Relaxed structures: I4/mmm Y2BiO2(101) on Imm2 SrSi6N8(010)

4 cells of Y2BiO2(101) on 3 of SrSi6N8(010), with [010] along [100]; the film is strained by +3.4% and +2.0% in the plane and −2.3% along its normal. The learned potential PET-MAD placed the film on the substrate, for up to three pairs of terminations. DFT then relaxed up to 6 Å on each side of the interface, with the rest of the substrate held and the rest of the film rigid, and the same atoms of each slab alone.

The interface (16 Bi, 96 N, 32 O, 72 Si, 12 Sr and 32 Y atoms), relaxed in r2SCAN+rVV10:
260
Lattice="0 7.8632 0 -14.42 0 0 0 0 44.8" pbc="T T F"
N -11.479 6.347 6.548
N -6.673 6.347 6.548
N -1.866 6.347 6.548
N -13.854 0.003 6.633
N -9.048 0.003 6.633
N -4.241 0.003 6.633
N -11.478 1.517 6.55
N -6.672 1.517 6.55
N -1.865 1.517 6.55
Si -12.151 0.001 7.018
Si -7.344 0.001 7.018
Si -2.538 0.001 7.018
Si -9.928 6.452 7.047
Si -5.122 6.452 7.047
Si -0.315 6.452 7.047
Si -9.929 1.415 7.051
Si -5.122 1.415 7.051
Si -0.315 1.415 7.051
Sr -11.998 3.936 8.186
Sr -7.191 3.936 8.186
Sr -2.384 3.936 8.186
N -14.14 2.337 8.282
N -9.334 2.337 8.282
N -4.527 2.337 8.282
N -14.139 5.532 8.279
N -9.332 5.532 8.279
N -4.525 5.532 8.279
Si -12.111 0 9.427
Si -7.304 0 9.427
Si -2.498 0 9.427
Si -9.672 1.608 9.792
Si -4.865 1.608 9.792
Si -0.059 1.608 9.792
Si -9.671 6.256 9.791
Si -4.864 6.256 9.791
Si -0.058 6.256 9.791
N -13.781 0 9.963
N -8.975 0 9.963
N -4.168 0 9.963
N -11.373 1.431 10.105
N -6.567 1.431 10.105
N -1.76 1.431 10.105
N -11.372 6.43 10.105
N -6.566 6.43 10.105
N -1.759 6.43 10.105
N -13.77 2.502 11.086
N -8.963 2.502 11.086
N -4.156 2.502 11.086
N -13.77 5.361 11.085
N -8.963 5.361 11.085
N -4.156 5.361 11.085
N -11.363 3.931 11.208
N -6.556 3.931 11.208
N -1.75 3.931 11.208
Si -12.065 2.335 11.426
Si -7.258 2.335 11.426
Si -2.451 2.335 11.426
Si -12.064 5.527 11.426
Si -7.258 5.527 11.426
Si -2.451 5.527 11.426
Si -9.705 3.932 11.732
Si -4.898 3.932 11.732
Si -0.092 3.932 11.732
Sr -9.614 0 12.91
Sr -4.807 0 12.91
Sr 0 0 12.91
N -11.749 1.637 12.91
N -6.942 1.637 12.91
N -2.136 1.637 12.91
N -11.749 6.226 12.91
N -6.942 6.226 12.91
N -2.136 6.226 12.91
Si -9.705 3.932 14.087
Si -4.898 3.932 14.087
Si -0.092 3.932 14.087
Si -12.071 2.332 14.397
Si -7.264 2.332 14.397
Si -2.457 2.332 14.397
Si -12.071 5.532 14.397
Si -7.264 5.532 14.397
Si -2.457 5.532 14.397
N -11.366 3.932 14.611
N -6.56 3.932 14.611
N -1.753 3.932 14.611
N -13.774 2.5 14.739
N -8.967 2.5 14.739
N -4.16 2.5 14.739
N -13.774 5.363 14.739
N -8.967 5.363 14.739
N -4.16 5.363 14.739
N -11.37 1.431 15.715
N -6.564 1.431 15.715
N -1.757 1.431 15.715
N -11.37 6.432 15.715
N -6.564 6.432 15.715
N -1.757 6.432 15.715
N -13.77 0 15.842
N -8.963 0 15.842
N -4.156 0 15.842
Si -9.667 1.6 16.057
Si -4.861 1.6 16.057
Si -0.054 1.6 16.057
Si -9.667 6.263 16.057
Si -4.861 6.263 16.057
Si -0.054 6.263 16.057
Si -12.108 0 16.366
Si -7.301 0 16.366
Si -2.495 0 16.366
N -14.152 2.294 17.544
N -9.346 2.294 17.544
N -4.539 2.294 17.544
Sr -12.017 3.932 17.544
Sr -7.21 3.932 17.544
Sr -2.404 3.932 17.544
N -14.152 5.569 17.544
N -9.346 5.569 17.544
N -4.539 5.569 17.544
Si -12.108 0 18.721
Si -7.301 0 18.721
Si -2.495 0 18.721
Si -9.665 1.585 19.03
Si -4.858 1.61 19.035
Si -0.059 1.605 19.033
Si -9.664 6.265 19.032
Si -4.846 6.257 19.033
Si -0.059 6.258 19.032
N -4.154 0.003 19.249
N -13.775 7.862 19.245
N -8.96 7.854 19.233
N -11.374 1.429 19.375
N -6.555 1.421 19.381
N -1.764 1.437 19.377
N -11.37 6.432 19.378
N -6.554 6.43 19.352
N -1.764 6.42 19.369
N -8.947 2.477 20.334
N -8.956 5.345 20.33
N -13.785 5.351 20.347
N -13.794 2.494 20.362
N -4.163 2.511 20.364
N -11.385 3.92 20.441
N -4.157 5.363 20.365
N -6.563 3.927 20.479
N -1.753 3.929 20.563
Si -7.256 5.524 20.64
Si -12.089 2.311 20.706
Si -7.249 2.317 20.711
Si -2.464 2.324 20.709
Si -12.082 5.52 20.664
Si -2.454 5.54 20.711
Si -9.714 3.901 20.951
Si -4.912 3.938 21.058
Si -0.077 3.925 21.062
Sr -4.811 0.046 22.049
N -6.835 6.206 22.141
Sr -14.391 0.061 22.152
N -11.839 1.596 22.196
N -2.183 1.555 22.181
N -6.812 1.651 22.183
N -11.85 6.21 22.202
N -2.119 6.291 22.177
Sr -9.601 0.068 22.443
Si -9.698 3.799 23.246
Si -12.29 5.201 23.427
Si -7.418 5.265 23.356
Si -0.058 3.846 23.497
Si -4.892 3.983 23.455
Si -2.521 2.337 23.61
Si -2.466 5.521 23.609
N -9.019 5.334 23.719
Si -12.161 2.134 23.79
Si -7.244 2.082 23.782
N -8.962 2.372 23.807
N -1.764 3.916 23.79
N -11.341 3.873 23.861
N -6.556 3.976 24.044
N -13.833 2.394 24.143
N -4.12 2.6 24.13
N -4.09 5.368 24.149
N -13.749 5.278 24.219
O -1.957 1.604 25.019
O -1.833 6.234 24.983
O -9.021 7.772 25.203
Y -10.028 1.788 25.744
Y -9.928 5.864 25.738
Y -3.106 3.882 25.886
Y -3.044 7.787 25.865
O -9.5 3.843 26.17
Y -0.105 1.861 26.347
Y -0.087 5.873 26.414
Y -7.25 0.011 26.492
Y -7.405 3.769 26.541
O -1.054 3.86 26.78
O -8.015 5.872 26.896
O -1.119 7.808 26.899
O -8.198 1.798 27.071
Bi -11.795 7.584 27.729
Bi -4.232 1.87 28.247
Bi -4.228 5.85 28.247
Bi -11.197 3.874 28.642
O -0.343 1.91 28.692
O -0.383 5.803 28.709
O -7.572 3.844 28.78
O -7.573 7.777 28.79
Y -1.363 3.849 29.058
Y -8.57 5.827 29.087
Y -1.376 7.798 29.094
Y -8.645 1.85 29.189
Y -13.201 1.88 30.327
Y -5.991 3.845 30.327
Y -13.201 5.811 30.327
Y -5.991 7.777 30.327
O -7.041 1.895 30.636
O -14.251 3.861 30.636
O -7.041 5.826 30.636
O -14.251 7.792 30.636
Bi -3.186 1.897 31.555
Bi -10.396 3.863 31.555
Bi -3.186 5.829 31.555
Bi -10.396 7.794 31.555
O -13.756 1.902 32.465
O -6.546 3.868 32.465
O -13.756 5.834 32.465
O -6.546 7.8 32.465
Y -7.596 1.916 32.774
Y -0.386 3.881 32.774
Y -7.596 5.847 32.774
Y -0.386 7.813 32.774
Y -12.1 1.906 33.94
Y -4.89 3.872 33.94
Y -12.1 5.838 33.94
Y -4.89 7.804 33.94
O -5.936 1.906 34.268
O -13.146 3.872 34.268
O -5.936 5.837 34.268
O -13.146 7.803 34.268
Bi -2.125 1.909 35.153
Bi -9.335 3.874 35.153
Bi -2.125 5.84 35.153
Bi -9.335 7.806 35.153
O -12.579 1.905 36.099
O -5.369 3.871 36.099
O -12.579 5.837 36.099
O -5.369 7.803 36.099
Y -6.391 1.904 36.468
Y -13.601 3.869 36.468
Y -6.391 5.835 36.468
Y -13.601 7.801 36.468
Y -11.121 1.907 37.696
Y -3.911 3.873 37.696
Y -11.121 5.838 37.696
Y -3.911 7.804 37.696
O -4.846 1.906 37.995
O -12.056 3.872 37.995
O -4.846 5.837 37.995
O -12.056 7.803 37.995
Bi -1.25 1.899 38.137
Bi -8.46 3.865 38.137
Bi -1.25 5.83 38.137
Bi -8.46 7.796 38.137

The strained slab of I4/mmm Y2BiO2(101) alone (16 Bi, 32 O and 32 Y atoms), relaxed in r2SCAN+rVV10:
80
Lattice="0 7.8632 0 -14.42 0 0 0 0 26.88" pbc="T T F"
O -1.8 1.895 6.98
O -9.011 3.857 6.98
O -1.8 5.824 6.981
O -9.01 7.791 6.981
Y -9.931 1.893 7.436
Y -2.721 3.859 7.436
Y -9.929 5.825 7.434
Y -2.719 7.791 7.434
Y -0.149 1.894 8.541
Y -7.359 3.858 8.541
Y -0.15 5.824 8.542
Y -7.359 7.79 8.542
O -8.366 1.893 8.844
O -1.156 3.858 8.845
O -8.364 5.824 8.842
O -1.154 7.791 8.842
Bi -4.662 1.886 9.283
Bi -11.873 3.863 9.283
Bi -4.664 5.836 9.278
Bi -11.874 7.776 9.279
O -0.615 1.893 10.661
O -7.825 3.859 10.661
O -0.618 5.824 10.662
O -7.828 7.791 10.662
Y -8.847 1.893 11.058
Y -1.636 3.858 11.059
Y -8.846 5.824 11.057
Y -1.636 7.79 11.057
Y -13.281 1.881 12.117
Y -6.071 3.847 12.117
Y -13.281 5.813 12.117
Y -6.071 7.779 12.117
O -7.121 1.897 12.425
O -14.331 3.862 12.425
O -7.121 5.828 12.425
O -14.331 7.794 12.425
Bi -3.266 1.899 13.345
Bi -10.476 3.865 13.345
Bi -3.266 5.83 13.345
Bi -10.476 7.796 13.345
O -13.836 1.904 14.255
O -6.626 3.87 14.255
O -13.836 5.836 14.255
O -6.626 7.802 14.255
Y -7.676 1.917 14.564
Y -0.466 3.883 14.564
Y -7.676 5.849 14.564
Y -0.466 7.815 14.564
Y -12.18 1.908 15.729
Y -4.97 3.874 15.729
Y -12.18 5.84 15.729
Y -4.97 7.805 15.729
O -6.016 1.907 16.057
O -13.226 3.873 16.057
O -6.016 5.839 16.057
O -13.226 7.805 16.057
Bi -2.206 1.911 16.943
Bi -9.416 3.876 16.943
Bi -2.206 5.842 16.943
Bi -9.416 7.808 16.943
O -12.659 1.907 17.889
O -5.449 3.873 17.889
O -12.659 5.839 17.889
O -5.449 7.805 17.889
Y -6.472 1.905 18.258
Y -13.682 3.871 18.258
Y -6.472 5.837 18.258
Y -13.682 7.803 18.258
Y -11.201 1.909 19.485
Y -3.991 3.874 19.485
Y -11.201 5.84 19.485
Y -3.991 7.806 19.485
O -4.926 1.908 19.785
O -12.136 3.873 19.785
O -4.926 5.839 19.785
O -12.136 7.805 19.785
Bi -1.33 1.901 19.927
Bi -8.54 3.866 19.927
Bi -1.33 5.832 19.927
Bi -8.54 7.798 19.927

The interface (16 Bi, 96 N, 32 O, 72 Si, 12 Sr and 32 Y atoms), relaxed in r2SCAN+rVV10:
260
Lattice="0 7.8632 0 -14.42 0 0 0 0 46.08" pbc="T T F"
N -11.478 1.517 6.786
N -6.672 1.517 6.786
N -1.865 1.517 6.786
N -11.479 6.347 6.784
N -6.673 6.347 6.784
N -1.866 6.347 6.784
N -13.854 0.003 6.87
N -9.048 0.003 6.87
N -4.241 0.003 6.87
Si -12.151 0.001 7.254
Si -7.344 0.001 7.254
Si -2.538 0.001 7.254
Si -9.929 1.415 7.287
Si -5.122 1.415 7.287
Si -0.315 1.415 7.287
Si -9.928 6.452 7.284
Si -5.122 6.452 7.284
Si -0.315 6.452 7.284
Sr -11.998 3.936 8.422
Sr -7.191 3.936 8.422
Sr -2.384 3.936 8.422
N -14.14 2.337 8.518
N -9.334 2.337 8.518
N -4.527 2.337 8.518
N -14.139 5.532 8.516
N -9.332 5.532 8.516
N -4.525 5.532 8.516
Si -12.111 0 9.663
Si -7.304 0 9.663
Si -2.498 0 9.663
Si -9.672 1.608 10.028
Si -4.865 1.608 10.028
Si -0.059 1.608 10.028
Si -9.671 6.256 10.027
Si -4.864 6.256 10.027
Si -0.058 6.256 10.027
N -13.781 0 10.199
N -8.975 0 10.199
N -4.168 0 10.199
N -11.373 1.431 10.341
N -6.567 1.431 10.341
N -1.76 1.431 10.341
N -11.372 6.43 10.341
N -6.566 6.43 10.341
N -1.759 6.43 10.341
N -13.77 2.502 11.322
N -8.963 2.502 11.322
N -4.156 2.502 11.322
N -13.77 5.361 11.321
N -8.963 5.361 11.321
N -4.156 5.361 11.321
N -11.363 3.931 11.444
N -6.556 3.931 11.444
N -1.75 3.931 11.444
Si -12.065 2.335 11.662
Si -7.258 2.335 11.662
Si -2.451 2.335 11.662
Si -12.064 5.527 11.662
Si -7.258 5.527 11.662
Si -2.451 5.527 11.662
Si -9.705 3.932 11.968
Si -4.898 3.932 11.968
Si -0.092 3.932 11.968
Sr -9.614 0 13.146
Sr -4.807 0 13.146
Sr 0 0 13.146
N -11.749 1.637 13.146
N -6.942 1.637 13.146
N -2.136 1.637 13.146
N -11.749 6.226 13.146
N -6.942 6.226 13.146
N -2.136 6.226 13.146
Si -9.705 3.932 14.323
Si -4.898 3.932 14.323
Si -0.092 3.932 14.323
Si -12.071 2.332 14.633
Si -7.264 2.332 14.633
Si -2.457 2.332 14.633
Si -12.071 5.532 14.633
Si -7.264 5.532 14.633
Si -2.457 5.532 14.633
N -11.366 3.932 14.848
N -6.56 3.932 14.848
N -1.753 3.932 14.848
N -13.774 2.5 14.975
N -8.967 2.5 14.975
N -4.16 2.5 14.975
N -13.774 5.363 14.975
N -8.967 5.363 14.975
N -4.16 5.363 14.975
N -11.37 1.431 15.951
N -6.564 1.431 15.951
N -1.757 1.431 15.951
N -11.37 6.432 15.951
N -6.564 6.432 15.951
N -1.757 6.432 15.951
N -13.77 0 16.078
N -8.963 0 16.078
N -4.156 0 16.078
Si -9.667 1.6 16.293
Si -4.861 1.6 16.293
Si -0.054 1.6 16.293
Si -9.667 6.263 16.293
Si -4.861 6.263 16.293
Si -0.054 6.263 16.293
Si -12.108 0 16.602
Si -7.301 0 16.602
Si -2.495 0 16.602
N -14.152 2.294 17.78
N -9.346 2.294 17.78
N -4.539 2.294 17.78
Sr -12.017 3.932 17.78
Sr -7.21 3.932 17.78
Sr -2.404 3.932 17.78
N -14.152 5.569 17.78
N -9.346 5.569 17.78
N -4.539 5.569 17.78
Si -12.108 0 18.958
Si -7.301 0 18.958
Si -2.495 0 18.958
Si -9.651 1.6 19.258
Si -4.861 1.603 19.275
Si -0.059 1.595 19.271
Si -9.651 6.263 19.258
Si -4.862 6.26 19.275
Si -0.059 6.268 19.271
N -13.766 0 19.478
N -8.961 0 19.484
N -4.158 0 19.471
N -11.359 1.431 19.576
N -6.569 1.439 19.603
N -11.359 6.433 19.575
N -6.57 6.423 19.603
N -1.756 1.419 19.656
N -1.756 6.444 19.656
N -13.758 2.5 20.581
N -8.959 2.495 20.575
N -4.181 2.505 20.601
N -13.758 5.364 20.58
N -8.958 5.368 20.574
N -4.181 5.358 20.601
N -11.365 3.932 20.695
N -1.772 3.932 20.681
N -6.568 3.932 20.783
Si -12.052 2.321 20.872
Si -7.255 2.32 20.944
Si -12.053 5.543 20.872
Si -7.255 5.543 20.944
Si -2.488 2.339 20.962
Si -2.488 5.524 20.962
Si -9.691 3.932 21.226
Si -0.115 3.932 21.206
Si -4.9 3.932 21.313
Sr -9.491 0 22.309
N -11.631 1.59 22.353
N -6.968 1.567 22.419
N -11.632 6.274 22.353
N -6.968 6.297 22.419
Sr -0.222 0 22.515
N -2.221 1.687 22.491
N -2.22 6.177 22.491
Sr -4.799 0 22.586
Si -0.163 3.932 23.537
Si -12.228 2.504 23.571
Si -9.67 3.932 23.559
Si -12.228 5.359 23.571
Si -4.897 3.932 23.719
Si -7.341 2.342 23.856
Si -7.34 5.522 23.856
Si -2.593 2.329 24.018
N -13.812 2.42 24.005
N -11.393 3.932 23.969
N -13.812 5.444 24.005
Si -2.593 5.534 24.018
N -6.614 3.932 24.055
N -1.753 3.932 24.215
N -8.987 2.53 24.279
N -8.987 5.335 24.278
N -4.237 2.5 24.426
N -4.237 5.364 24.425
O -6.772 1.579 25.235
O -6.771 6.287 25.234
Bi -2.313 0 25.816
Y -7.92 0 26.234
Y -8.136 3.932 26.159
O -13.14 0 26.273
Y -14.166 1.978 26.265
Y -14.166 5.886 26.265
O -13.215 3.932 26.439
Y -5.034 2.006 26.599
Y -5.034 5.859 26.598
O -6.124 3.932 27.173
O -6.011 0.001 27.355
Bi -2.372 3.933 27.81
O -13.211 1.946 28.225
Bi -9.444 1.951 28.222
O -13.211 5.918 28.225
Bi -9.444 5.913 28.222
Y -12.197 0 28.287
Y -12.184 3.932 28.309
Y -6.863 0.001 29.583
Y -6.882 3.933 29.57
Y -0.275 2.003 29.842
Y -0.275 5.862 29.842
O -6.044 1.979 29.909
O -6.045 5.886 29.91
O -13.696 0 29.989
O -13.594 3.931 30.023
Bi -3.014 3.925 31.063
Bi -10.289 1.942 31.324
Bi -10.29 5.908 31.324
Bi -3.062 7.857 31.335
O -13.961 1.962 31.837
O -6.751 3.928 31.837
O -13.961 5.894 31.837
O -6.751 7.859 31.837
Y -12.911 0.009 32.146
Y -5.701 1.975 32.146
Y -12.911 3.941 32.146
Y -5.701 5.907 32.146
Y -1.198 1.939 33.319
Y -8.408 3.905 33.319
Y -1.198 5.871 33.319
Y -8.408 7.837 33.319
O -7.358 1.954 33.628
O -0.148 3.92 33.628
O -7.358 5.886 33.628
O -0.148 7.852 33.628
Bi -11.213 1.957 34.547
Bi -4.003 3.922 34.547
Bi -11.213 5.888 34.547
Bi -4.003 7.854 34.547
O -0.651 1.951 35.498
O -7.861 3.917 35.498
O -0.651 5.883 35.498
O -7.861 7.848 35.498
Y -6.744 1.95 35.699
Y -13.954 3.916 35.699
Y -6.744 5.881 35.699
Y -13.954 7.847 35.699
Y -2.076 1.951 37.21
Y -9.286 3.917 37.21
Y -2.076 5.883 37.21
Y -9.286 7.848 37.21
O -8.262 1.95 37.343
O -1.052 3.916 37.343
O -8.262 5.882 37.343
O -1.052 7.848 37.343
Bi -12.031 1.95 37.924
Bi -4.821 3.916 37.924
Bi -12.031 5.881 37.924
Bi -4.821 7.847 37.924
Y -7.334 1.949 39.221
Y -0.123 3.915 39.221
Y -7.334 5.881 39.221
Y -0.123 7.847 39.221
O -1.063 1.95 39.28
O -8.273 3.915 39.28
O -1.063 5.881 39.28
O -8.273 7.847 39.28

The strained slab of I4/mmm Y2BiO2(101) alone (16 Bi, 32 O and 32 Y atoms), relaxed in r2SCAN+rVV10:
80
Lattice="0 7.8632 0 -14.42 0 0 0 0 26.88" pbc="T T F"
O -13.08 0.004 6.885
O -5.869 1.97 6.885
O -13.079 3.936 6.885
O -5.869 5.902 6.885
Y -6.812 0.003 6.95
Y -14.022 1.97 6.95
Y -6.811 3.935 6.95
Y -14.022 5.901 6.951
Bi -2.079 0.007 8.272
Bi -9.289 1.973 8.272
Bi -2.079 3.938 8.269
Bi -9.289 5.903 8.27
O -5.871 0.004 8.83
O -13.082 1.97 8.83
O -5.871 3.936 8.83
O -13.082 5.902 8.83
Y -12.06 0.004 8.939
Y -4.849 1.97 8.939
Y -12.06 3.936 8.939
Y -4.849 5.902 8.939
Y -7.395 0.004 10.473
Y -0.186 1.97 10.473
Y -7.395 3.935 10.473
Y -0.186 5.901 10.473
O -13.482 0.004 10.674
O -6.271 1.97 10.674
O -13.482 3.935 10.674
O -6.272 5.901 10.674
Bi -10.243 1.962 11.856
Bi -3.033 3.933 11.858
Bi -10.243 5.898 11.858
Bi -3.033 7.858 11.857
O -6.76 0 12.54
O -13.97 1.966 12.54
O -6.76 3.932 12.54
O -13.97 5.897 12.54
Y -12.921 0.013 12.848
Y -5.711 1.979 12.848
Y -12.921 3.945 12.848
Y -5.711 5.91 12.848
Y -1.208 1.943 14.022
Y -8.418 3.909 14.022
Y -1.208 5.875 14.022
Y -8.418 7.84 14.022
O -7.368 1.958 14.33
O -0.158 3.924 14.33
O -7.368 5.89 14.33
O -0.158 7.855 14.33
Bi -11.222 1.96 15.25
Bi -4.012 3.926 15.25
Bi -11.222 5.892 15.25
Bi -4.012 7.858 15.25
O -0.66 1.955 16.2
O -7.87 3.921 16.2
O -0.66 5.886 16.2
O -7.87 7.852 16.2
Y -6.753 1.954 16.401
Y -13.963 3.919 16.401
Y -6.753 5.885 16.401
Y -13.963 7.851 16.401
Y -2.085 1.955 17.913
Y -9.295 3.92 17.913
Y -2.085 5.886 17.913
Y -9.295 7.852 17.913
O -8.271 1.954 18.046
O -1.061 3.92 18.046
O -8.271 5.886 18.046
O -1.061 7.851 18.046
Bi -12.041 1.954 18.626
Bi -4.831 3.919 18.626
Bi -12.041 5.885 18.626
Bi -4.831 7.851 18.626
Y -7.343 1.953 19.924
Y -0.133 3.919 19.924
Y -7.343 5.885 19.924
Y -0.133 7.85 19.924
O -1.073 1.953 19.983
O -8.283 3.919 19.983
O -1.073 5.885 19.983
O -8.283 7.851 19.983

The interface (16 Bi, 96 N, 32 O, 72 Si, 12 Sr and 32 Y atoms), relaxed in r2SCAN+rVV10:
260
Lattice="0 7.8632 0 -14.42 0 0 0 0 46.08" pbc="T T F"
N -11.478 1.517 6.879
N -6.672 1.517 6.879
N -1.865 1.517 6.879
N -11.479 6.347 6.876
N -6.673 6.347 6.876
N -1.866 6.347 6.876
N -13.854 0.003 6.962
N -9.048 0.003 6.962
N -4.241 0.003 6.962
Si -12.151 0.001 7.346
Si -7.344 0.001 7.346
Si -2.538 0.001 7.346
Si -9.929 1.415 7.379
Si -5.122 1.415 7.379
Si -0.315 1.415 7.379
Si -9.928 6.452 7.376
Si -5.122 6.452 7.376
Si -0.315 6.452 7.376
Sr -11.998 3.936 8.514
Sr -7.191 3.936 8.514
Sr -2.384 3.936 8.514
N -14.14 2.337 8.61
N -9.334 2.337 8.61
N -4.527 2.337 8.61
N -14.139 5.532 8.608
N -9.332 5.532 8.608
N -4.525 5.532 8.608
Si -12.111 0 9.756
Si -7.304 0 9.756
Si -2.498 0 9.756
Si -9.672 1.608 10.121
Si -4.865 1.608 10.121
Si -0.059 1.608 10.121
Si -9.671 6.256 10.12
Si -4.864 6.256 10.12
Si -0.058 6.256 10.12
N -13.781 0 10.292
N -8.975 0 10.292
N -4.168 0 10.292
N -11.373 1.431 10.434
N -6.567 1.431 10.434
N -1.76 1.431 10.434
N -11.372 6.43 10.433
N -6.566 6.43 10.433
N -1.759 6.43 10.433
N -13.77 2.502 11.415
N -8.963 2.502 11.415
N -4.156 2.502 11.415
N -13.77 5.361 11.414
N -8.963 5.361 11.414
N -4.156 5.361 11.414
N -11.363 3.931 11.536
N -6.556 3.931 11.536
N -1.75 3.931 11.536
Si -12.065 2.335 11.755
Si -7.258 2.335 11.755
Si -2.451 2.335 11.755
Si -12.064 5.527 11.755
Si -7.258 5.527 11.755
Si -2.451 5.527 11.755
Si -9.705 3.932 12.061
Si -4.898 3.932 12.061
Si -0.092 3.932 12.061
Sr -9.614 0 13.238
Sr -4.807 0 13.238
Sr 0 0 13.238
N -11.749 1.637 13.238
N -6.942 1.637 13.238
N -2.136 1.637 13.238
N -11.749 6.226 13.238
N -6.942 6.226 13.238
N -2.136 6.226 13.238
Si -9.705 3.932 14.416
Si -4.898 3.932 14.416
Si -0.092 3.932 14.416
Si -12.071 2.332 14.726
Si -7.264 2.332 14.726
Si -2.457 2.332 14.726
Si -12.071 5.532 14.726
Si -7.264 5.532 14.726
Si -2.457 5.532 14.726
N -11.366 3.932 14.94
N -6.56 3.932 14.94
N -1.753 3.932 14.94
N -13.774 2.5 15.067
N -8.967 2.5 15.067
N -4.16 2.5 15.067
N -13.774 5.363 15.067
N -8.967 5.363 15.067
N -4.16 5.363 15.067
N -11.37 1.431 16.044
N -6.564 1.431 16.044
N -1.757 1.431 16.044
N -11.37 6.432 16.044
N -6.564 6.432 16.044
N -1.757 6.432 16.044
N -13.77 0 16.171
N -8.963 0 16.171
N -4.156 0 16.171
Si -9.667 1.6 16.385
Si -4.861 1.6 16.385
Si -0.054 1.6 16.385
Si -9.667 6.263 16.385
Si -4.861 6.263 16.385
Si -0.054 6.263 16.385
Si -12.108 0 16.695
Si -7.301 0 16.695
Si -2.495 0 16.695
N -14.152 2.294 17.872
N -9.346 2.294 17.872
N -4.539 2.294 17.872
Sr -12.017 3.932 17.872
Sr -7.21 3.932 17.872
Sr -2.404 3.932 17.872
N -14.152 5.569 17.872
N -9.346 5.569 17.872
N -4.539 5.569 17.872
Si -12.108 0 19.05
Si -7.301 0 19.05
Si -2.495 0 19.05
Si -9.659 1.595 19.353
Si -4.857 1.6 19.353
Si -0.06 1.599 19.367
Si -9.659 6.269 19.354
Si -4.856 6.265 19.353
Si -0.059 6.264 19.367
N -13.768 0 19.57
N -8.96 0 19.572
N -4.158 0.001 19.558
N -11.367 1.433 19.675
N -6.554 1.42 19.714
N -11.367 6.431 19.676
N -6.553 6.445 19.715
N -1.756 1.418 19.756
N -1.755 6.446 19.756
N -13.773 2.502 20.678
N -8.959 2.495 20.657
N -4.162 2.486 20.675
N -13.773 5.36 20.679
N -8.959 5.368 20.659
N -4.159 5.379 20.674
N -11.381 3.931 20.768
N -6.577 3.932 20.763
N -1.788 3.93 20.82
Si -12.067 2.323 20.981
Si -7.263 2.326 21.029
Si -12.067 5.54 20.981
Si -7.263 5.538 21.03
Si -2.47 2.315 21.093
Si -2.467 5.546 21.092
Si -9.709 3.932 21.283
Si -4.912 3.934 21.272
Si -0.122 3.931 21.326
Sr -4.919 0.003 22.307
N -11.673 1.602 22.463
N -6.924 1.607 22.515
N -11.675 6.257 22.466
N -6.926 6.258 22.516
N -2.189 1.632 22.615
N -2.181 6.224 22.615
Sr -9.484 7.862 22.553
Sr -0.129 7.862 22.553
Si -9.673 3.93 23.58
Si -4.96 3.94 23.553
Si -0.203 3.926 23.658
Si -12.236 2.458 23.758
Si -12.236 5.4 23.761
Si -7.372 2.357 23.97
Si -7.377 5.507 23.971
N -13.863 2.447 24.077
N -9.065 2.414 24.133
Si -2.573 2.38 24.096
N -6.626 3.934 24.086
N -13.864 5.405 24.08
N -9.069 5.447 24.134
Si -2.564 5.476 24.097
N -11.366 3.928 24.154
N -4.243 2.576 24.337
N -1.796 3.926 24.282
N -4.238 5.3 24.345
O -2.21 1.574 25.554
O -2.187 6.277 25.554
Y -3.663 7.842 25.929
Y -10.094 2.04 26.166
Y -10.096 5.816 26.168
Bi -13.273 1.574 26.31
Y -4.287 3.923 26.294
Bi -13.272 6.277 26.308
O -9.569 7.86 26.3
Bi -6.434 1.591 26.474
O -9.256 3.928 26.505
Bi -6.438 6.261 26.479
Y -1.532 1.968 27.77
O -2.676 3.923 27.846
Y -1.524 5.876 27.776
O -2.655 7.851 27.901
Y -8.556 7.86 28.23
Y -8.33 3.927 28.322
O -9.54 1.976 28.358
Bi -13.092 3.926 28.419
O -9.54 5.879 28.359
Bi -13.16 7.856 29.24
Bi -5.763 1.927 29.787
Bi -5.763 5.914 29.785
O -2.062 1.981 29.939
O -2.062 5.864 29.941
O -9.421 3.926 30.227
O -9.426 7.858 30.238
Y -3.111 7.853 30.243
Y -3.141 3.922 30.278
Y -10.431 1.961 30.401
Y -10.431 5.892 30.401
Y -0.553 1.948 31.643
Y -7.763 3.914 31.643
Y -0.553 5.88 31.643
Y -7.763 7.846 31.643
O -8.813 1.963 31.952
O -1.603 3.929 31.952
O -8.813 5.895 31.952
O -1.603 7.861 31.952
Bi -12.168 0 32.871
Bi -4.958 1.966 32.871
Bi -12.168 3.931 32.871
Bi -4.958 5.897 32.871
O -8.318 0.005 33.782
O -1.108 1.971 33.782
O -8.318 3.937 33.782
O -1.108 5.903 33.782
Y -2.158 0.018 34.09
Y -9.368 1.984 34.09
Y -2.158 3.95 34.09
Y -9.368 5.916 34.09
Y -6.588 0.008 35.153
Y -13.798 1.974 35.153
Y -6.588 3.94 35.153
Y -13.798 5.906 35.153
O -0.406 0.007 35.558
O -7.616 1.973 35.558
O -0.406 3.939 35.558
O -7.616 5.905 35.558
Bi -10.835 0.005 36.845
Bi -3.625 1.971 36.845
Bi -10.835 3.937 36.845
Bi -3.625 5.902 36.845
O -7.088 0.007 37.386
O -14.299 1.973 37.386
O -7.088 3.939 37.386
O -14.299 5.905 37.386
Y -0.874 0.007 37.675
Y -8.084 1.973 37.675
Y -0.874 3.938 37.675
Y -8.084 5.904 37.675
Y -5.533 0.007 38.804
Y -12.743 1.973 38.804
Y -5.533 3.939 38.804
Y -12.743 5.905 38.804
O -13.651 0.008 39.249
O -6.441 1.973 39.249
O -13.651 3.939 39.249
O -6.441 5.905 39.249
